Relaxed structures from a DFT study of BHF adsorbed on Ir(111)

They can include metastable forms and reference structures, such as a clean host or a free molecule. Learned potentials proposed many of the starting structures, and made any amorphous part.

A slab (BFHIr96), relaxed in rev-vdW-DF2 with the first 64 atoms held:
99
Lattice="10.9144 0 0 -5.4572 9.4522 0 0 0 27.5" pbc="T T F"
Ir 1.364 0.788 6
Ir 4.093 0.788 6
Ir 6.822 0.788 6
Ir 9.55 0.788 6
Ir 0 3.151 6
Ir 2.729 3.151 6
Ir 5.457 3.151 6
Ir 8.186 3.151 6
Ir -1.364 5.514 6
Ir 1.364 5.514 6
Ir 4.093 5.514 6
Ir 6.822 5.514 6
Ir -2.729 7.877 6
Ir 0 7.877 6
Ir 2.729 7.877 6
Ir 5.457 7.877 6
Ir 0 0 8.228
Ir 2.729 0 8.228
Ir 5.457 0 8.228
Ir 8.186 0 8.228
Ir -1.364 2.363 8.228
Ir 1.364 2.363 8.228
Ir 4.093 2.363 8.228
Ir 6.822 2.363 8.228
Ir -2.729 4.726 8.228
Ir 0 4.726 8.228
Ir 2.729 4.726 8.228
Ir 5.457 4.726 8.228
Ir -4.093 7.089 8.228
Ir -1.364 7.089 8.228
Ir 1.364 7.089 8.228
Ir 4.093 7.089 8.228
Ir 0 1.575 10.456
Ir 2.729 1.575 10.456
Ir 5.457 1.575 10.456
Ir 8.186 1.575 10.456
Ir -1.364 3.938 10.456
Ir 1.364 3.938 10.456
Ir 4.093 3.938 10.456
Ir 6.822 3.938 10.456
Ir -2.729 6.301 10.456
Ir 0 6.301 10.456
Ir 2.729 6.301 10.456
Ir 5.457 6.301 10.456
Ir -4.093 8.665 10.456
Ir -1.364 8.665 10.456
Ir 1.364 8.665 10.456
Ir 4.093 8.665 10.456
Ir 1.364 0.788 12.684
Ir 4.093 0.788 12.684
Ir 6.822 0.788 12.684
Ir 9.55 0.788 12.684
Ir 0 3.151 12.684
Ir 2.729 3.151 12.684
Ir 5.457 3.151 12.684
Ir 8.186 3.151 12.684
Ir -1.364 5.514 12.684
Ir 1.364 5.514 12.684
Ir 4.093 5.514 12.684
Ir 6.822 5.514 12.684
Ir -2.729 7.877 12.684
Ir 0 7.877 12.684
Ir 2.729 7.877 12.684
Ir 5.457 7.877 12.684
Ir -0.001 0.001 14.899
Ir 5.468 -0.001 14.9
Ir 8.192 0.01 14.909
Ir 1.362 2.357 14.906
Ir 4.104 2.359 14.909
Ir 6.833 2.357 14.903
Ir 9.547 2.355 14.904
Ir -2.723 4.716 14.901
Ir 0.001 4.716 14.905
Ir 2.732 4.722 14.9
Ir 5.463 4.719 14.904
Ir -4.089 7.085 14.901
Ir -1.358 7.085 14.899
Ir 1.373 7.093 14.906
Ir 4.096 7.092 14.907
Ir -2.723 9.45 14.9
Ir 0.023 1.567 17.083
Ir 2.742 1.565 17.083
Ir 5.464 1.565 17.083
Ir -1.353 3.936 17.083
Ir 1.379 3.93 17.083
Ir 4.104 3.931 17.084
Ir 6.834 3.936 17.078
Ir -2.715 6.295 17.081
Ir 0.012 6.29 17.085
Ir 2.741 6.29 17.082
Ir 5.473 6.289 17.083
Ir 1.368 8.647 17.082
Ir 4.115 8.642 17.078
Ir -4.079 8.656 17.082
Ir -1.353 8.654 17.081
Ir 8.201 1.559 17.229
B 8.297 1.473 19.284
F 8.766 0.416 19.952
H 7.914 2.406 19.951

A slab (BFHIr96), relaxed in rev-vdW-DF2 with the first 64 atoms held:
99
Lattice="10.9144 0 0 -5.4572 9.4522 0 0 0 27.5" pbc="T T F"
Ir 1.364 0.788 6
Ir 4.093 0.788 6
Ir 6.822 0.788 6
Ir 9.55 0.788 6
Ir 0 3.151 6
Ir 2.729 3.151 6
Ir 5.457 3.151 6
Ir 8.186 3.151 6
Ir -1.364 5.514 6
Ir 1.364 5.514 6
Ir 4.093 5.514 6
Ir 6.822 5.514 6
Ir -2.729 7.877 6
Ir 0 7.877 6
Ir 2.729 7.877 6
Ir 5.457 7.877 6
Ir 0 0 8.228
Ir 2.729 0 8.228
Ir 5.457 0 8.228
Ir 8.186 0 8.228
Ir -1.364 2.363 8.228
Ir 1.364 2.363 8.228
Ir 4.093 2.363 8.228
Ir 6.822 2.363 8.228
Ir -2.729 4.726 8.228
Ir 0 4.726 8.228
Ir 2.729 4.726 8.228
Ir 5.457 4.726 8.228
Ir -4.093 7.089 8.228
Ir -1.364 7.089 8.228
Ir 1.364 7.089 8.228
Ir 4.093 7.089 8.228
Ir 0 1.575 10.456
Ir 2.729 1.575 10.456
Ir 5.457 1.575 10.456
Ir 8.186 1.575 10.456
Ir -1.364 3.938 10.456
Ir 1.364 3.938 10.456
Ir 4.093 3.938 10.456
Ir 6.822 3.938 10.456
Ir -2.729 6.301 10.456
Ir 0 6.301 10.456
Ir 2.729 6.301 10.456
Ir 5.457 6.301 10.456
Ir -4.093 8.665 10.456
Ir -1.364 8.665 10.456
Ir 1.364 8.665 10.456
Ir 4.093 8.665 10.456
Ir 1.364 0.788 12.684
Ir 4.093 0.788 12.684
Ir 6.822 0.788 12.684
Ir 9.55 0.788 12.684
Ir 0 3.151 12.684
Ir 2.729 3.151 12.684
Ir 5.457 3.151 12.684
Ir 8.186 3.151 12.684
Ir -1.364 5.514 12.684
Ir 1.364 5.514 12.684
Ir 4.093 5.514 12.684
Ir 6.822 5.514 12.684
Ir -2.729 7.877 12.684
Ir 0 7.877 12.684
Ir 2.729 7.877 12.684
Ir 5.457 7.877 12.684
Ir -1.362 2.366 14.906
Ir 1.368 2.359 14.901
Ir 4.099 2.359 14.899
Ir 6.83 2.367 14.906
Ir -2.723 4.736 14.909
Ir -0.001 4.727 14.899
Ir 2.734 4.723 14.9
Ir 5.468 4.726 14.9
Ir -4.081 7.083 14.903
Ir -1.368 7.081 14.904
Ir 1.362 7.083 14.906
Ir 4.104 7.085 14.909
Ir -5.451 9.445 14.904
Ir -2.723 9.442 14.901
Ir 0.001 9.442 14.905
Ir 2.732 9.448 14.9
Ir 0.015 1.563 17.083
Ir 2.742 1.569 17.081
Ir 5.469 1.564 17.085
Ir 8.198 1.564 17.082
Ir -1.343 3.916 17.078
Ir 1.378 3.929 17.082
Ir 4.104 3.928 17.081
Ir 6.825 3.92 17.082
Ir 0.022 6.293 17.083
Ir 2.742 6.292 17.083
Ir 5.464 6.292 17.083
Ir -4.08 8.662 17.078
Ir -1.354 8.662 17.083
Ir 1.378 8.656 17.083
Ir 4.104 8.657 17.084
Ir -2.714 6.285 17.228
B -2.626 6.192 19.284
F -2.138 5.142 19.95
H -3.031 7.114 19.952
